Relaxed structures from a DFT study of Zn at the Σ11 (113)[1-10] symmetric tilt grain boundary in fcc Ir

They can include metastable forms and reference structures, such as a clean host or a free molecule. Learned potentials proposed many of the starting structures, and made any amorphous part.

A bicrystal and its third vector (Ir153Zn), relaxed in r2SCAN:
154
Lattice="9.5158 -4.5086 0.0002 0 9.0173 -0.0002 0.0002 -0.0005 25.7534" pbc="T T T"
Ir 7.478 -2.276 0.001
Ir 0.681 2.234 -0.001
Ir 3.399 2.234 -0.001
Ir 6.118 2.233 0
Ir 2.04 6.743 0
Ir 2.04 0.204 1.29
Ir 4.759 0.206 1.292
Ir 7.478 0.206 1.292
Ir 0.68 4.715 1.291
Ir 3.399 4.715 1.291
Ir 6.117 4.714 1.292
Ir 8.837 4.715 1.292
Ir 6.119 -1.835 2.343
Ir 8.836 -1.836 2.341
Ir 2.04 2.672 2.339
Ir 4.759 2.672 2.341
Ir 7.477 2.673 2.343
Ir 0.68 7.18 2.34
Ir 3.4 7.18 2.34
Ir 0.68 0.621 3.554
Ir 3.4 0.621 3.554
Ir 6.119 0.622 3.556
Ir 8.837 0.622 3.555
Ir 2.04 5.129 3.558
Ir 4.759 5.131 3.556
Ir 7.477 5.131 3.556
Ir 4.759 -1.437 4.694
Ir 7.484 -1.436 4.705
Ir 0.682 3.071 4.692
Ir 3.398 3.071 4.692
Ir 6.112 3.072 4.705
Ir 8.837 3.072 4.694
Ir 2.04 7.581 4.696
Ir 8.84 -3.482 5.859
Ir 2.04 1.027 5.864
Ir 4.756 1.027 5.859
Ir 7.478 1.026 5.862
Ir 0.681 5.534 5.865
Ir 3.399 5.534 5.865
Ir 6.118 5.534 5.862
Ir 3.4 -1.028 7.016
Ir 6.117 -1.024 7.013
Ir 8.833 -1.025 7.012
Ir 2.04 3.484 7.024
Ir 4.762 3.484 7.011
Ir 7.478 3.485 7.013
Ir 0.68 7.989 7.015
Ir 7.483 -3.078 8.189
Ir 0.684 1.443 8.184
Ir 3.395 1.443 8.184
Ir 6.113 1.43 8.188
Ir 8.837 1.438 8.185
Ir 4.759 5.947 8.185
Ir 2.04 5.951 8.205
Ir 2.04 -0.625 9.332
Ir 4.756 -0.614 9.319
Ir 7.478 -0.617 9.318
Ir 0.681 3.889 9.315
Ir 3.399 3.889 9.315
Ir 6.118 3.891 9.318
Ir 8.84 3.894 9.318
Ir 6.118 -2.67 10.538
Ir 8.853 -2.654 10.538
Ir 2.04 1.833 10.535
Ir 7.478 1.838 10.538
Ir 4.743 1.855 10.538
Ir 0.673 6.355 10.534
Ir 3.407 6.355 10.534
Ir 0.675 -0.199 11.591
Ir 3.406 -0.199 11.592
Ir 6.113 -0.197 11.583
Ir 8.823 -0.213 11.58
Zn 2.04 4.322 11.61
Ir 4.773 4.296 11.58
Ir 7.483 4.312 11.582
Ir 4.754 -2.246 12.868
Ir 7.478 -2.233 12.878
Ir 0.666 2.282 12.874
Ir 3.414 2.282 12.874
Ir 6.118 2.275 12.878
Ir 8.842 2.262 12.868
Ir 2.04 6.801 12.892
Ir 0.677 -0.206 14.17
Ir 3.404 -0.206 14.17
Ir 6.116 -0.208 14.167
Ir 8.842 -0.205 14.16
Ir 2.04 4.317 14.161
Ir 4.754 4.304 14.16
Ir 7.481 4.301 14.167
Ir 6.12 -2.672 15.213
Ir 8.839 -2.671 15.217
Ir 2.04 1.845 15.188
Ir 4.757 1.838 15.217
Ir 7.477 1.836 15.213
Ir 0.684 6.347 15.21
Ir 3.397 6.347 15.21
Ir 2.04 -0.621 16.432
Ir 4.76 -0.62 16.433
Ir 7.477 -0.619 16.427
Ir 0.679 3.885 16.433
Ir 3.402 3.885 16.433
Ir 6.12 3.89 16.427
Ir 8.836 3.888 16.433
Ir 7.478 -3.071 17.57
Ir 0.683 1.435 17.569
Ir 3.397 1.436 17.569
Ir 6.118 1.438 17.57
Ir 8.838 1.438 17.568
Ir 2.04 5.944 17.569
Ir 4.758 5.946 17.568
Ir 3.401 -1.026 18.737
Ir 6.12 -1.027 18.737
Ir 8.842 -1.025 18.729
Ir 2.04 3.483 18.735
Ir 4.755 3.483 18.729
Ir 7.476 3.482 18.737
Ir 0.68 7.992 18.737
Ir 8.837 -3.483 19.89
Ir 2.04 1.024 19.891
Ir 4.76 1.025 19.889
Ir 7.478 1.024 19.891
Ir 0.681 5.534 19.891
Ir 3.399 5.534 19.891
Ir 6.118 5.533 19.891
Ir 4.759 -1.439 21.059
Ir 7.478 -1.438 21.057
Ir 0.68 3.071 21.058
Ir 3.401 3.071 21.058
Ir 6.118 3.071 21.057
Ir 8.837 3.07 21.059
Ir 2.04 7.579 21.059
Ir 0.681 0.62 22.197
Ir 3.4 0.62 22.197
Ir 6.118 0.621 22.196
Ir 8.837 0.62 22.197
Ir 2.04 5.129 22.197
Ir 4.76 5.128 22.197
Ir 7.479 5.129 22.196
Ir 6.118 -1.838 23.416
Ir 8.838 -1.838 23.413
Ir 2.04 2.671 23.411
Ir 4.759 2.671 23.413
Ir 7.478 2.67 23.416
Ir 0.681 7.179 23.412
Ir 3.4 7.179 23.412
Ir 2.04 0.205 24.461
Ir 4.759 0.203 24.463
Ir 7.478 0.203 24.463
Ir 0.68 4.712 24.462
Ir 3.4 4.712 24.462
Ir 6.119 4.712 24.463
Ir 8.837 4.712 24.463
Ir 8.838 2.233 25.749
Ir 4.758 6.741 25.749

A bicrystal and its third vector (Ir65Zn), relaxed in r2SCAN:
66
Lattice="4.0782 -4.5086 -0.0001 4.0782 4.5086 0.0001 -0.0001 0.0004 25.7447" pbc="T T T"
Ir 6.118 2.229 0.003
Ir 2.04 0.21 1.294
Ir 4.758 0.205 1.294
Ir 7.478 0.205 1.294
Ir 3.398 -1.835 2.342
Ir 6.118 -1.835 2.342
Ir 4.761 2.674 2.343
Ir 0.68 0.62 3.557
Ir 3.4 0.62 3.557
Ir 6.118 0.623 3.558
Ir 2.04 -1.434 4.716
Ir 4.759 -1.436 4.691
Ir 3.399 3.072 4.691
Ir 3.399 -3.483 5.863
Ir 2.04 1.028 5.864
Ir 4.759 1.026 5.863
Ir 3.401 -1.024 7.011
Ir 6.118 -1.026 7.02
Ir 4.758 3.485 7.012
Ir 4.762 -3.065 8.188
Ir 3.396 1.444 8.188
Ir 6.118 1.424 8.213
Ir 2.04 -0.621 9.32
Ir 4.76 -0.61 9.314
Ir 7.477 -0.61 9.314
Ir 3.417 -2.638 10.536
Ir 2.04 1.829 10.528
Ir 4.741 1.87 10.536
Ir 0.695 -0.203 11.58
Ir 3.385 -0.203 11.58
Zn 6.118 -0.18 11.607
Ir 2.04 -2.216 12.893
Ir 4.745 -2.238 12.861
Ir 3.413 2.271 12.861
Ir 0.668 -0.201 14.16
Ir 3.411 -0.201 14.16
Ir 6.118 -0.194 14.158
Ir 3.397 -2.666 15.205
Ir 2.04 1.847 15.183
Ir 4.761 1.843 15.205
Ir 2.04 -0.615 16.419
Ir 4.758 -0.618 16.43
Ir 7.478 -0.618 16.43
Ir 4.761 -3.07 17.56
Ir 3.397 1.439 17.56
Ir 6.118 1.439 17.561
Ir 3.403 -1.023 18.723
Ir 6.118 -1.023 18.73
Ir 4.755 3.485 18.723
Ir 3.4 -3.48 19.883
Ir 2.04 1.024 19.884
Ir 4.758 1.029 19.883
Ir 2.04 -1.436 21.052
Ir 4.758 -1.437 21.053
Ir 3.4 3.071 21.053
Ir 0.681 0.62 22.189
Ir 3.399 0.62 22.189
Ir 6.118 0.621 22.187
Ir 3.401 -1.836 23.407
Ir 6.118 -1.836 23.404
Ir 4.757 2.673 23.407
Ir 2.04 0.203 24.455
Ir 4.758 0.205 24.455
Ir 7.478 0.205 24.456
Ir 4.759 -2.275 25.742
Ir 3.399 2.233 25.742

A bicrystal and its third vector (Ir21Zn), relaxed in r2SCAN:
22
Lattice="2.7188 0 0 1.3594 4.5086 -0.0055 0.0004 -0.0313 25.694" pbc="T T T"
Ir 2.038 0.222 1.301
Ir 2.038 2.683 2.345
Ir 0.679 0.632 3.557
Ir 3.398 3.085 4.709
Ir 2.038 1.036 5.864
Ir 2.038 3.488 7.003
Ir 0.679 1.447 8.219
Ir 3.398 3.914 9.303
Ir 2.039 1.871 10.523
Zn 2.039 4.313 11.56
Ir 0.68 2.206 12.853
Ir 2.039 4.248 14.091
Ir 2.039 1.779 15.15
Ir 3.399 3.825 16.384
Ir 0.68 1.372 17.517
Ir 2.039 3.42 18.672
Ir 2.039 0.965 19.839
Ir 3.399 3.009 21.004
Ir 0.68 0.56 22.138
Ir 2.039 2.612 23.359
Ir 2.039 0.142 24.409
Ir 0.68 2.206 25.689
